Relaxed structures: amorphous SiO2/HfO2 with an oxide layer of 75% Be and 25% Nb

Each slab has the added oxide between SiO2 below and HfO2 above. Learned potentials melted, quenched and relaxed it. DFT then relaxed only its middle, for up to 12 steps.

A slab (Be6Hf24Nb2O107Si24), relaxed in r2SCAN:
163
Lattice="10.5 0 0 0 10.5 0 0 0 28" pbc="T T F"
O 4.016 4.548 5.287
O 1.372 5.433 5.406
O 9.2 5.596 5.358
O 5.059 8.904 5.367
O 6.581 5.103 5.492
O 3.246 7.139 5.466
O 7.426 7.683 5.532
O 7.062 10.428 5.605
O 5.934 2.507 5.65
O 2.529 9.743 5.745
O 8.515 2.015 5.753
O 0.161 3.307 5.926
Si 2.9 5.617 5.874
Si 7.759 6.128 5.941
Si 5.436 4.038 5.958
Si 3.629 8.592 6.038
Si 6.535 8.962 6.033
O 0.315 0.647 6.056
Si 0.003 4.905 6.08
Si 7.073 1.446 6.184
Si 9.963 1.967 6.456
Si 1.467 10.311 6.829
O 2.956 5.472 7.499
O 0.84 8.974 7.548
O 5.168 4.098 7.573
O 7.894 6.068 7.552
O 10.377 5.223 7.678
O 3.792 8.636 7.674
O 6.391 8.9 7.672
O 7.075 1.338 7.802
O 2.117 0.875 7.903
O 5.305 6.587 8.033
O 9.82 1.981 8.076
Si 4.356 5.309 8.297
O 4.625 1.343 8.382
Si 5.158 8.145 8.415
Si 9.157 5.873 8.531
Si 5.992 1.934 8.794
O 9.778 7.361 8.975
Si 0.225 8.678 9.028
Si 3.079 1.328 9.08
O 9.871 10.043 9.321
Si 9.769 1.152 9.495
O 2.703 2.773 9.523
O 4.093 4.908 9.786
O 8.668 5.169 9.895
O 5.228 8.575 9.949
O 1.469 8.554 10.091
O 3.015 0.227 10.229
O 8.362 1.43 10.218
O 6.211 2.614 10.173
Be 3.198 3.817 10.407
O 0.388 1.662 10.554
O 6.243 5.154 10.977
Si 2.287 9.563 11.1
Si 7.429 2.188 11.295
Si 7.813 5.104 11.3
O 4.159 6.717 11.373
Si 4.836 8.149 11.49
Si 4.755 5.243 11.625
O 8.084 3.579 11.85
O 3.579 4.059 11.85
O 3.554 9.036 11.957
Si 0.654 1.206 12.098
O 1.121 10.154 12.069
O 6.779 1.278 12.368
O 8.131 6.267 12.353
O 6.193 8.082 12.359
O 1.878 1.998 12.78
O 9.795 1.537 12.954
O 2.07 5.917 13.086
Be 3.286 4.72 13.288
O 4.887 5.239 13.307
Si 7.416 7.467 13.29
O 8.617 8.404 13.741
Be 6.879 0.79 13.798
O 10.038 4.333 14.05
Si 2.221 2.307 14.348
O 2.449 3.916 14.38
Be 5.21 6.293 14.401
O 6.434 10.036 14.403
Nb 9.424 2.627 14.517
Nb 1.056 5.532 14.477
O 6.731 6.789 14.628
O 7.671 1.935 14.781
O 0.147 7.147 14.929
O 3.469 1.58 14.987
O 3.947 6.9 14.98
Be 9.426 8.154 14.959
O 0.702 1.953 15.061
Be 5.779 9.711 15.632
O 1.627 5.513 16.354
O 9.243 3.068 16.515
O 9.085 8.337 16.533
O 5.585 8.441 16.635
O 5.582 0.429 16.662
O 9.144 0.577 16.772
O 5.584 2.933 16.829
O 5.613 5.794 16.787
O 9.021 5.791 16.751
O 2.047 0.385 16.854
Hf 3.883 7.038 16.87
Hf 3.814 1.669 17.016
Hf 7.307 1.668 16.974
O 2.1 2.898 16.951
Hf 7.293 6.867 16.978
O 2.047 8.047 16.957
Hf 0.255 6.955 17.118
Hf 0.431 1.581 17.212
Hf 5.513 4.346 18.246
O 3.671 5.468 18.231
Hf 2.034 4.324 18.293
Hf 9.058 4.351 18.254
Hf 2.109 9.536 18.324
Hf 9.06 9.615 18.255
Hf 5.557 9.61 18.357
O 3.861 0.236 18.531
O 7.313 0.226 18.471
O 7.314 5.437 18.514
O 0.322 5.475 18.544
O 7.466 2.903 18.62
O 7.35 8.156 18.634
O 0.317 0.157 18.652
O 0.239 2.93 18.743
O 0.184 8.185 18.737
O 3.933 8.215 18.733
O 3.851 2.975 18.758
O 2.076 4.078 20.397
O 5.578 4.079 20.396
O 9.077 4.078 20.395
O 2.075 9.33 20.408
O 5.578 9.329 20.406
O 9.075 9.329 20.411
O 2.077 1.549 20.595
O 5.574 1.55 20.596
O 9.075 1.551 20.597
O 2.076 6.804 20.601
O 5.575 6.803 20.6
O 9.076 6.803 20.601
Hf 0.326 2.664 20.878
Hf 3.825 2.663 20.88
Hf 7.324 2.665 20.878
Hf 0.326 7.917 20.893
Hf 3.827 7.916 20.89
Hf 7.326 7.917 20.891
Hf 2.076 0.08 21.99
Hf 5.575 0.078 21.989
Hf 9.074 0.082 21.992
Hf 2.075 5.325 21.983
Hf 5.575 5.326 21.983
Hf 9.075 5.324 21.983
O 0.326 1.226 22.407
O 3.824 1.224 22.411
O 7.324 1.226 22.408
O 0.325 4.029 22.353
O 3.827 4.029 22.353
O 7.328 4.03 22.353
O 0.326 6.47 22.412
O 3.824 6.47 22.413
O 7.324 6.47 22.411
O 0.327 9.284 22.368
O 3.83 9.282 22.364
O 7.324 9.283 22.367

A slab (Be6Hf24Nb2O107Si24), relaxed in r2SCAN:
163
Lattice="10.5 0 0 0 10.5 0 0 0 28" pbc="T T F"
O 6.726 3.791 5.181
O 4.233 2.712 5.251
O 1.91 1.123 5.641
O 9.252 4.657 5.677
O 4.84 5.424 5.845
Si 5.255 3.833 5.866
O 0.233 6.815 5.994
O 0.331 9.541 6.016
Si 3.357 1.663 6.167
Si 7.985 3.82 6.209
O 4.16 0.255 6.395
O 8.288 2.269 6.528
O 8.543 8.26 6.47
Si 10.364 5.351 6.633
Si 10.164 8.204 6.629
Si 1.011 0.326 6.742
O 1.026 4.237 6.776
O 6.202 9.382 6.869
O 4.175 7.852 7.001
Si 4.406 6.244 7.211
Si 4.647 9.438 7.248
O 10.489 1.35 7.447
O 2.946 2.609 7.448
O 5.408 3.419 7.463
Si 7.622 9.087 7.523
O 7.623 4.59 7.599
O 3.037 5.492 7.601
Si 8.918 1.454 7.766
Si 2.288 4.052 7.777
O 8.337 10.475 7.859
O 1.908 10.267 7.966
O 9.9 5.67 8.165
O 10.433 8.205 8.243
O 5.475 5.844 8.419
Si 6.268 4.406 8.452
O 4.267 9.809 8.789
O 7.386 8.302 8.908
O 8.599 2.178 9.163
Si 10.288 6.881 9.171
Si 2.745 10.005 9.291
O 2.103 3.845 9.404
O 6.74 3.964 9.922
O 2.494 8.682 10.116
O 2.367 0.75 10.23
O 1.047 6.652 10.152
O 4.406 2.67 10.326
O 9.118 7.128 10.261
Si 7.717 2.765 10.368
Si 7.999 8.28 10.42
Si 3.102 3.51 10.652
O 8.336 9.78 10.787
O 6.769 1.526 10.917
Be 5.188 1.587 11.018
Si 1.538 7.881 11.118
O 0.076 1.396 11.449
O 3.435 4.931 11.372
Be 7.734 0.392 11.519
Si 1.652 1.191 11.58
O 8.713 3.186 11.571
O 7.127 7.769 11.726
O 2.314 2.654 11.893
O 0.475 8.796 11.854
O 4.637 0.47 11.997
O 2.481 7.232 12.267
Si 9.526 2.105 12.483
Si 2.667 5.693 12.568
O 8.466 0.891 12.811
O 1.956 0.212 12.863
Be 0.641 9.667 13.065
O 1.508 4.762 13.178
Si 7.074 7.883 13.326
O 4.398 2.677 13.559
Nb 3.953 0.566 13.68
O 5.539 7.462 13.689
O 10.261 2.496 13.852
O 3.644 5.603 13.91
O 7.391 9.325 14.026
O 8.011 6.758 14.103
Be 8.683 10.386 14.054
O 7.792 3.495 14.232
Hf 2.602 3.461 14.297
O 10.127 9.707 14.265
O 5.96 5.013 14.627
Si 4.951 6.266 14.571
O 5.65 0.837 14.697
O 0.468 7.008 14.689
O 3.808 9.47 14.733
Hf 5.94 2.879 15.024
O 2.751 1.507 15.056
Nb 7.88 5.233 15.246
Be 6.817 10.338 15.269
O 8.186 0.75 15.419
O 9.763 4.776 15.57
Hf 9.221 2.474 15.664
Si 0.605 5.742 15.665
O 4.069 3.639 15.837
O 1.902 4.764 15.886
Hf 10.34 8.548 15.931
O 4.744 6.837 16.086
O 0.557 2.364 16.376
O 7.488 3.549 16.501
Hf 4.319 8.83 16.52
O 1.373 9.424 16.627
O 6.207 9.518 16.588
Hf 3.712 1.692 16.846
O 7.171 6.063 16.772
O 5.641 2.097 16.997
Be 3.122 4.251 16.974
O 0.508 6.589 17.062
O 8.911 8.966 17.32
O 3.706 10.409 17.718
O 2.667 2.93 17.833
O 9.078 2.374 17.985
O 3.657 5.325 17.98
Hf 5.58 6.053 18.048
O 3.262 7.891 18.023
Hf 0.607 2.61 18.301
Hf 7.317 9.419 18.341
Hf 7.139 2.636 18.373
Hf 1.899 6.244 18.534
Hf 1.984 9.537 18.522
O 6.122 7.843 18.846
O 6.659 0.744 18.932
O 6.187 4.37 18.927
O 0.979 0.76 18.974
O 0.847 4.514 18.969
O 0.923 7.935 19.09
O 2.226 2.614 20.632
O 7.476 2.616 20.631
O 2.223 6.104 20.633
O 7.475 6.106 20.633
O 2.222 9.605 20.629
O 7.471 9.61 20.628
O 4.948 2.607 20.832
O 10.197 2.608 20.826
O 4.946 6.104 20.833
O 10.196 6.107 20.829
O 4.943 9.602 20.826
O 10.195 9.608 20.82
Hf 0.809 0.858 21.112
Hf 6.057 0.854 21.113
Hf 0.812 4.357 21.116
Hf 6.063 4.356 21.12
Hf 0.809 7.857 21.112
Hf 6.058 7.854 21.115
Hf 3.473 2.604 22.219
Hf 8.724 2.606 22.216
Hf 3.472 6.102 22.221
Hf 8.724 6.107 22.218
Hf 3.471 9.6 22.216
Hf 8.723 9.606 22.212
O 4.616 0.849 22.639
O 2.175 0.858 22.586
O 7.427 0.86 22.585
O 9.868 0.854 22.637
O 2.179 4.357 22.594
O 4.621 4.352 22.645
O 7.43 4.359 22.595
O 9.871 4.355 22.639
O 2.175 7.854 22.588
O 4.617 7.854 22.643
O 7.427 7.861 22.587
O 9.868 7.86 22.638

A slab (Be6Hf24Nb2O107Si24), relaxed in r2SCAN:
163
Lattice="10.5 0 0 0 10.5 0 0 0 29" pbc="T T F"
O 2.177 1.953 5.424
O 4.917 3.121 5.686
O 10.025 1.533 5.842
O 7.594 2.522 5.938
O 1.139 9.95 5.944
O 7.888 10.375 6.071
Si 1.027 1.058 6.202
Si 3.613 2.255 6.197
O 4.228 0.771 6.371
Si 8.544 1.323 6.487
Si 6.32 3.353 6.523
O 6.665 4.953 6.53
O 7.317 7.693 6.468
O 0.892 7.412 6.683
O 9.104 5.886 6.804
O 3.289 8.769 6.822
O 0.946 4.78 7.025
Si 1.653 8.799 6.991
Si 7.544 6.204 7.111
Si 7.343 9.203 7.071
Si 0.102 6.146 7.332
Si 4.272 9.977 7.34
O 3.107 3.1 7.497
O 5.803 9.532 7.463
O 1.308 1.248 7.808
O 6.145 2.661 8.001
Si 2.081 4.221 8.032
O 8.712 1.345 8.131
O 3.034 5.487 8.388
O 8.376 9.32 8.351
O 1.35 9.315 8.533
O 3.615 0.023 8.726
O 7.179 6.339 8.69
Si 2.012 0.276 8.919
O 10.498 6.438 8.912
O 5.319 4.703 9.032
Si 8.544 0.18 9.255
O 1.185 4.002 9.372
Si 5.699 3.216 9.45
Si 4.175 5.704 9.509
O 4.935 7.115 9.757
Si 0.152 5.157 9.989
O 7.161 0.338 10.125
O 9.185 4.457 10.081
Si 6.574 6.948 10.056
O 4.373 2.641 10.246
O 9.767 10.387 10.253
O 1.72 0.501 10.506
O 6.871 3.182 10.539
O 7.124 8.338 10.707
O 3.689 5.143 10.973
Si 8.258 3.71 11.145
O 6.938 5.789 11.076
Si 0.483 10.326 11.296
Si 3.657 3.527 11.413
Si 6.845 9.804 11.374
O 8.977 2.279 11.492
O 0.642 5.551 11.457
O 2.166 3.322 11.867
Be 1.784 4.81 12.131
O 0.7 8.934 12.126
O 5.471 9.757 12.175
Be 7.107 5.634 12.524
O 7.993 10.353 12.462
O 10.475 0.61 12.692
Si 8.906 1.178 12.656
O 8.195 4.442 12.675
O 4.611 3.553 12.761
O 2.422 5.535 13.4
O 6.164 6.289 13.463
Be 4.934 9.187 13.451
O 3.833 8.118 13.795
Hf 4.356 6.122 13.92
O 8.607 2.002 14.006
Nb 0.18 9.191 14.002
Be 1.211 6.076 14.137
Si 4.306 2.972 14.247
O 9.326 7.846 14.385
O 5.479 1.88 14.518
Hf 9.068 4.094 14.547
O 2.861 2.341 14.568
O 1.282 7.56 14.595
O 5.43 9.665 14.92
O 1.671 9.933 14.931
O 0.234 5.23 14.96
O 9.461 10.331 15.005
O 4.44 4.343 15.143
O 8.109 5.642 15.343
O 0.034 2.706 15.436
Si 5.532 0.681 15.599
Hf 2.784 8.309 15.594
Si 8.586 7.149 15.669
O 4.41 6.825 15.901
Nb 9.101 1.423 15.985
O 7.966 3.144 15.954
Be 6.083 8.743 16.112
O 7.389 8.037 16.239
O 7.069 0.677 16.251
Hf 1.924 2.058 16.265
O 4.12 0.907 16.465
O 0.315 0.854 16.848
O 2.272 3.928 16.981
O 2.199 6.733 16.981
O 9.642 6.985 16.982
Hf 4.083 5.132 17.073
Hf 0.591 5.291 17.066
O 5.602 9.476 17.402
O 9.637 4.223 17.644
O 5.746 4.314 17.612
O 2.427 9.259 17.579
Hf 7.696 3.879 17.834
O 8.586 1.758 18.042
O 9.187 9.594 18.111
Hf 7.31 10.415 18.274
Hf 4.066 10.466 18.332
O 2.293 1.306 18.386
Hf 0.641 10.181 18.402
O 5.733 1.242 18.662
Hf 2.411 7.435 18.909
Hf 8.981 7.568 18.886
O 7.842 5.713 19.011
O 0.783 5.793 19.047
O 3.757 5.787 18.998
O 0.542 8.333 19.213
O 7.16 8.498 19.296
O 4.196 8.542 19.374
Be 5.686 8.058 19.809
O 7.479 3.262 19.884
O 0.492 3.186 20.015
O 3.99 3.257 19.975
O 0.356 0.677 20.141
O 7.645 0.701 20.22
O 3.921 0.753 20.252
Hf 2.264 2.286 20.37
Hf 5.685 2.27 20.412
Hf 9.25 2.252 20.404
O 2.24 6.716 20.8
O 5.742 6.715 20.794
O 9.254 6.712 20.799
Hf 0.511 5.178 20.998
Hf 4.011 5.182 20.997
Hf 7.516 5.179 20.997
O 2.26 4.193 21.495
O 5.761 4.196 21.494
O 9.26 4.189 21.504
O 2.244 9.286 21.477
O 5.75 9.288 21.465
O 9.245 9.282 21.479
Hf 0.49 10.385 22.024
Hf 3.992 10.387 22.014
Hf 7.493 10.387 22.025
O 2.25 1.223 22.179
O 5.749 1.223 22.181
O 9.251 1.219 22.197
Hf 2.247 7.618 22.605
Hf 5.748 7.623 22.6
Hf 9.251 7.615 22.607
O 0.501 6.364 22.744
O 4.001 6.368 22.738
O 7.501 6.37 22.735
O 0.496 8.805 23.325
O 4.003 8.809 23.317
O 7.49 8.808 23.325

A slab (Be6Hf24Nb2O107Si24), relaxed in r2SCAN:
163
Lattice="10.5 0 0 0 10.5 0 0 0 28" pbc="T T F"
O 7.251 0.693 5.201
O 0.292 7.362 5.232
O 4.544 0.043 5.285
O 9.718 9.804 5.317
O 3.735 7.748 5.426
O 1.915 9.595 5.357
O 0.119 4.393 5.65
O 5.562 2.706 5.675
Si 5.759 1.071 5.838
Si 0.486 8.895 5.802
Si 3.477 9.357 5.807
Si 8.717 0.44 5.933
O 9.642 1.796 5.932
O 4.323 5.068 5.932
Si 0.344 5.976 6.129
Si 3.5 6.407 6.388
Si 5.507 4.121 6.547
Si 10.071 3.192 6.644
O 1.92 6.02 6.606
O 6.832 5.11 6.679
O 9.479 6.137 7.058
O 5.866 0.78 7.435
O 8.721 3.647 7.409
O 0.529 8.757 7.436
O 3.595 9.379 7.436
O 8.28 10.356 7.405
Si 8.234 5.179 7.546
O 4.152 6.838 7.815
O 6.113 8.684 7.821
O 0.654 3.058 7.86
O 5.189 3.599 8.055
Si 6.819 10.139 8.088
Si 4.563 8.34 8.24
O 0.574 0.648 8.432
O 2.948 2.186 8.566
Si 0.458 9.596 8.808
Si 1.349 1.997 8.877
O 7.897 5.741 9.046
Si 4.266 2.883 9.186
O 9.651 9.187 9.585
O 6.994 10.495 9.598
O 1.796 9.252 9.656
O 4.583 8.476 9.849
O 5.057 1.783 10.088
O 3.792 4.075 10.279
O 1.315 2.102 10.524
Si 7.473 6.136 10.575
Si 6.226 0.861 10.69
Be 9.032 8.476 10.728
O 5.948 5.585 10.767
O 1.132 5.656 10.752
Be 2.53 5.109 10.859
O 7.582 7.769 10.923
Si 2.05 9.417 11.216
O 7.321 1.729 11.413
Si 4.734 9.002 11.377
O 3.484 10.041 11.504
Si 4.785 4.79 11.555
O 8.472 5.44 11.631
O 5.943 10.059 11.708
O 10.113 7.82 11.782
O 2.097 7.905 11.815
O 3.476 5.712 11.927
Si 0.832 6.754 11.88
O 0.902 10.323 11.942
Si 0.832 1.533 11.998
O 9.758 1.747 12.024
O 8.623 9.851 12.058
Be 7.338 8.853 12.313
Si 8.403 0.992 12.362
O 4.95 7.812 12.412
O 5.136 3.839 12.737
Be 10.09 9.225 12.683
Si 8.274 5.122 13.243
O 1.522 2.069 13.315
O 8.083 3.528 13.287
O 1.324 6.232 13.359
Nb 3.181 7.143 13.588
Be 6.113 7.112 13.701
O 6.878 5.763 13.759
O 7.166 8.364 13.786
O 7.86 1.056 13.864
O 3.265 9.022 13.93
O 9.542 5.584 14.09
O 10.201 9.146 14.156
O 4.654 6.391 14.359
Si 7.92 2.568 14.581
Hf 5.164 4.243 14.848
O 3.502 3.278 15.08
Hf 8.617 8.89 15.248
Hf 1.781 2.378 15.341
O 6.544 2.907 15.33
O 2.258 7.265 15.318
O 9.248 2.673 15.428
Hf 0.462 6.045 15.455
O 2.778 0.566 15.848
Nb 2.926 9.242 15.8
O 1.023 4.149 16.05
O 8.715 0.135 16.21
O 9.569 7.33 16.165
Be 9.474 1.516 16.384
O 0.487 1.208 16.521
O 4.567 9.006 16.544
O 5.045 5.132 16.615
O 8.418 5.2 17.187
O 7.803 8.702 17.197
O 1.53 9.073 17.204
O 1.273 6.146 17.469
O 8.558 1.896 17.884
O 2.201 2.406 17.867
Hf 8.397 6.983 18.012
Hf 1.532 0.56 18.128
Hf 1.477 4.214 18.183
Hf 8.357 10.417 18.21
Hf 4.923 5.672 18.426
Hf 8.321 3.745 18.489
O 6.238 7.258 18.536
O 3.563 7.362 18.626
Hf 4.97 8.879 18.556
Hf 1.477 7.701 18.694
O 10.156 4.383 19.025
O 3.157 4.826 19.028
O 10.026 7.422 18.974
O 3.191 10.096 18.973
O 6.517 10.198 19
O 10.265 10.376 18.97
O 6.609 4.652 19.06
O 1.403 8.741 20.65
O 8.399 8.741 20.649
O 1.402 3.491 20.653
O 4.902 3.489 20.651
O 8.399 3.491 20.654
O 4.9 8.738 20.652
O 1.402 0.767 20.846
O 4.901 0.764 20.846
O 8.4 0.767 20.845
O 1.4 6.016 20.844
O 4.901 6.013 20.846
O 8.4 6.015 20.845
Hf 3.149 4.9 21.134
Hf 6.65 4.9 21.137
Hf 10.15 4.901 21.137
Hf 3.15 10.15 21.137
Hf 6.65 10.15 21.136
Hf 10.151 10.153 21.133
Hf 1.402 2.236 22.237
Hf 4.902 2.235 22.235
Hf 8.401 2.236 22.236
Hf 1.402 7.486 22.233
Hf 4.901 7.484 22.235
Hf 8.401 7.486 22.233
O 3.151 3.527 22.608
O 6.648 3.527 22.609
O 10.15 3.529 22.609
O 3.15 8.777 22.609
O 6.651 8.777 22.608
O 10.15 8.779 22.602
O 3.151 1.086 22.663
O 6.651 1.086 22.662
O 10.151 1.088 22.661
O 3.15 6.335 22.659
O 6.651 6.336 22.662
O 10.151 6.339 22.661

A slab (Be6Hf24Nb2O107Si24), relaxed in r2SCAN:
163
Lattice="10.5 0 0 0 10.5 0 0 0 28" pbc="T T F"
O 6.674 5.241 5.201
O 9.338 4.465 5.341
O 5.724 2.921 5.445
O 8.583 6.984 5.43
O 5.652 0.36 5.574
O 0.932 2.723 5.717
O 3.814 4.537 5.656
O 0.122 8.522 5.672
O 7.84 9.416 5.668
Si 8.158 5.497 5.83
O 5.369 8.294 5.821
O 1.144 0.239 5.915
Si 5.435 4.437 5.899
O 3.397 1.702 6.008
O 3.029 6.829 6.037
Si 9.041 8.372 6.086
Si 5.002 1.686 6.191
Si 6.322 9.556 6.234
Si 0.051 3.935 6.295
Si 1.845 1.586 6.418
O 1.177 5.092 6.517
Si 1.333 9.261 6.519
Si 2.759 5.348 6.618
O 2.973 9.179 6.562
Si 4.019 7.942 6.653
O 5.596 4.886 7.462
O 8.157 5.403 7.458
O 5.412 1.902 7.736
O 9.838 3.473 7.69
O 8.956 8.503 7.708
O 6.14 9.698 7.852
O 1.737 1.59 8.037
O 4.577 7.365 8.089
O 0.969 8.95 8.076
O 3.217 5.222 8.201
Si 8.679 4.283 8.508
Si 4.744 5.787 8.515
Si 9.995 9.21 8.721
O 9.903 0.354 8.77
O 7.448 3.324 8.966
Si 6.324 2.197 9.069
Si 0.699 1.233 9.239
Si 6.011 9.904 9.45
O 6.915 0.769 9.614
O 9.2 5.047 9.828
O 5.45 5.896 9.963
O 6.308 8.452 10.076
O 9.605 8.534 10.105
O 0.106 2.436 10.158
O 5.439 2.911 10.193
O 4.712 10.324 10.396
O 1.291 0.371 10.523
O 1.045 4.822 10.895
Si 6.075 7.084 10.928
O 3.251 3.388 11.133
Si 10.004 5.176 11.214
O 7.635 6.861 11.335
Si 8.992 7.781 11.385
Si 4.763 3.071 11.618
O 10.097 6.691 11.787
Nb 0.318 1.44 11.861
Si 2.036 4.074 11.891
Si 4.938 0.082 11.996
O 9.065 1.355 12.316
O 5.137 7.073 12.264
O 4.91 1.655 12.381
O 9.363 4.302 12.436
O 8.819 8.974 12.447
O 6.363 9.969 12.474
O 1.252 2.882 12.676
O 5.23 4.193 12.69
O 3.763 9.985 12.932
O 2.593 5.137 12.976
O 0.969 0.322 13.347
Si 7.631 9.531 13.361
Hf 4.562 5.755 13.662
Be 8.705 1.522 13.81
Si 9.472 4.248 14.064
Nb 2.61 0.327 14.214
O 8.135 0.207 14.379
Be 1.881 5.292 14.382
O 7.316 8.441 14.498
O 8.998 2.777 14.595
O 0.447 4.763 14.61
O 8.624 5.354 14.918
O 6.049 6.061 15
O 2.982 1.923 15.052
O 3.065 5.853 15.191
Be 6.402 7.534 15.336
O 2.474 9.575 15.491
Be 7.219 5.098 15.573
Be 10.133 5.344 15.989
Hf 7.775 9.702 16.305
O 6.1 8.399 16.538
O 7.021 3.986 16.599
O 0.553 6.364 16.716
O 6.96 0.974 16.77
O 9.702 4.115 16.933
O 9.44 0.643 16.966
O 4.436 0.681 17
O 4.406 4.256 16.972
Hf 3.349 2.473 17.094
Hf 8.385 2.536 17.18
O 8.889 8.259 17.21
Hf 2.962 5.779 17.337
O 3.7 7.717 17.312
O 1.943 3.889 17.497
Hf 3.101 9.668 17.455
O 1.982 1.098 17.768
O 1.343 9.217 18.233
O 6.749 6.164 18.27
Hf 5.889 4.367 18.398
Hf 0.185 7.522 18.354
Hf 5.511 7.689 18.429
Hf 0.219 0.553 18.497
Hf 5.829 0.825 18.513
Hf 0.321 4.458 18.563
Be 8.332 8.806 18.564
O 6.988 9.482 18.568
O 7.061 2.58 18.738
O 4.433 2.445 18.904
O 9.855 2.472 18.901
O 1.655 6.106 18.874
O 4.358 5.894 18.963
O 4.429 9.58 19.016
O 9.547 5.995 19.069
O 9.576 9.426 19.152
O 0.338 0.738 20.661
O 5.586 0.73 20.656
O 0.331 4.247 20.658
O 5.58 4.233 20.651
O 5.588 7.728 20.659
O 0.339 7.752 20.668
O 3.051 4.236 20.844
O 3.057 0.737 20.853
O 8.307 0.737 20.857
O 8.303 4.242 20.851
O 3.057 7.739 20.856
O 8.309 7.741 20.863
Hf 4.167 2.487 21.133
Hf 9.417 2.492 21.138
Hf 4.171 5.986 21.134
Hf 9.421 5.991 21.147
Hf 4.173 9.487 21.14
Hf 9.425 9.492 21.152
Hf 1.584 0.74 22.246
Hf 6.833 0.735 22.244
Hf 1.583 4.24 22.241
Hf 6.829 4.235 22.239
Hf 6.834 7.734 22.247
Hf 1.589 7.741 22.251
O 0.283 2.499 22.612
O 5.532 2.486 22.61
O 0.29 5.995 22.621
O 5.536 5.979 22.613
O 0.289 9.499 22.632
O 5.537 9.483 22.617
O 2.727 2.491 22.663
O 7.974 2.488 22.663
O 2.733 5.986 22.662
O 7.979 5.984 22.672
O 2.732 9.492 22.668
O 7.979 9.488 22.674

A slab (Be6Hf24Nb2O107Si24), relaxed in r2SCAN:
163
Lattice="10.5 0 0 0 10.5 0 0 0 28" pbc="T T F"
O 4.896 7.964 5.25
O 9.456 5.36 5.254
O 6.75 5.894 5.276
O 4.37 0.25 5.551
O 1.628 4.806 5.637
O 0.571 7.324 5.55
O 4.18 5.397 5.708
O 2.514 9.02 5.652
Si 5.356 6.507 5.869
O 6.089 2.103 6.017
O 3.513 2.834 5.995
Si 0.357 5.767 5.989
Si 4.083 9.208 5.974
O 0.042 10.028 6.004
Si 8.049 5.33 6.081
Si 1.043 8.726 6.211
Si 3.06 4.377 6.309
Si 4.574 1.642 6.368
O 7.927 3.803 6.589
O 8.487 1.21 6.786
Si 7.349 2.369 6.998
Si 9.803 0.37 7.208
O 8.207 6.273 7.401
O 5.62 6.753 7.452
O 0.142 5.611 7.61
O 4.476 9.098 7.555
O 1.114 8.47 7.803
O 0.369 1.413 7.913
O 2.906 4.525 7.932
O 4.504 1.344 7.973
O 9.441 9.755 8.337
Si 4.758 7.742 8.389
O 6.78 2.412 8.534
Si 9.351 6.058 8.515
O 3.315 7.041 8.556
Si 0.017 8.71 8.961
Si 2.91 5.601 9.145
Si 5.507 1.487 9.274
O 9.59 7.435 9.294
Si 0.486 1.726 9.509
O 0.925 3.27 9.632
O 9.324 4.935 9.675
O 6.624 0.266 9.777
O 5.462 8.18 9.76
O 1.46 5.735 9.88
Be 5.455 9.654 10.076
O 4.323 0.163 10.19
O 1.643 0.917 10.225
O 9.497 1.566 10.172
Si 0.333 4.62 10.201
O 4.005 5.135 10.238
O 0.901 8.887 10.323
Be 4.649 3.869 10.39
O 5.184 2.555 10.464
Be 2.908 0.293 10.581
Nb 8.013 0.793 11.139
O 8.79 9.834 11.545
O 0.184 4.554 11.814
Si 1.359 8.566 11.808
O 2.289 7.261 12.028
O 2.436 9.784 12.241
O 6.476 0.286 12.481
O 8.101 2.347 12.471
O 2.683 4.794 12.815
O 0.136 8.364 12.814
Si 1.217 4.138 12.944
O 6.573 4.524 12.984
O 8.08 7.288 13.021
O 1.337 2.539 13.118
Si 3.002 6.358 13.14
O 4.602 6.674 13.099
Nb 6.465 6.347 13.37
Si 7.365 3.191 13.59
Si 9.356 8.104 13.748
O 4.202 0.605 13.774
Si 5.83 0.671 13.848
Si 2.919 10.122 13.795
O 0.445 4.62 14.324
O 6.226 2.246 14.42
O 1.63 0.346 14.466
O 8.853 9.409 14.482
Si 1.351 1.911 14.611
O 2.307 6.501 14.649
Be 9.796 3.644 14.731
O 8.332 3.802 14.711
O 3.229 8.859 14.718
O 9.972 7.046 14.904
Be 0.786 6.001 15.038
O 6.452 6.522 15.12
O 6.419 10.449 15.207
O 10.364 2.266 15.283
O 2.469 2.601 15.539
Be 7.849 9.746 15.546
Hf 3.011 7.697 16.297
O 8.228 0.428 16.743
Hf 6.31 1.551 16.745
O 0.836 5.834 16.678
O 7.921 8.448 16.707
O 1.061 8.461 16.709
O 4.892 8.458 16.727
O 4.501 0.552 16.887
O 4.4 6.028 16.893
O 8.176 5.922 17.015
Hf 9.8 7.296 16.964
Hf 6.312 7.055 17.142
O 1.097 0.888 17.197
Hf 9.71 1.773 17.223
Hf 3.031 1.87 17.276
O 4.944 3.01 17.367
O 7.763 2.854 17.474
O 10.103 3.502 18.144
O 2.608 3.5 18.343
O 2.907 8.627 18.28
Hf 8.257 4.569 18.4
Hf 4.373 4.703 18.351
Hf 1.116 4.877 18.417
Hf 1.157 9.718 18.353
Hf 4.651 9.653 18.387
Hf 8.047 9.669 18.448
O 9.822 8.648 18.526
O 6.384 0.585 18.689
O 6.304 5.539 18.751
O 6.38 8.432 18.764
O 2.907 0.573 18.938
O 9.684 0.654 18.913
O 2.781 5.931 18.948
O 9.865 5.954 18.899
O 1.073 4.688 20.535
O 4.58 4.689 20.538
O 8.074 4.685 20.539
O 1.073 9.938 20.535
O 4.583 9.938 20.537
O 8.074 9.936 20.54
O 1.072 1.962 20.728
O 4.575 1.963 20.73
O 8.072 1.961 20.736
O 1.075 7.213 20.727
O 4.577 7.213 20.731
O 8.075 7.212 20.733
Hf 2.825 0.849 21.019
Hf 6.324 0.846 21.024
Hf 9.822 0.846 21.022
Hf 2.826 6.099 21.019
Hf 6.326 6.096 21.023
Hf 9.824 6.097 21.021
Hf 1.074 3.433 22.117
Hf 4.575 3.432 22.12
Hf 8.074 3.432 22.122
Hf 1.077 8.683 22.118
Hf 4.578 8.683 22.12
Hf 8.077 8.682 22.122
O 2.823 2.285 22.543
O 6.322 2.282 22.55
O 9.825 2.284 22.547
O 2.824 4.725 22.489
O 6.324 4.723 22.496
O 9.823 4.725 22.494
O 2.826 7.535 22.545
O 6.326 7.532 22.549
O 9.828 7.534 22.545
O 2.826 9.975 22.488
O 6.325 9.973 22.498
O 9.825 9.975 22.495
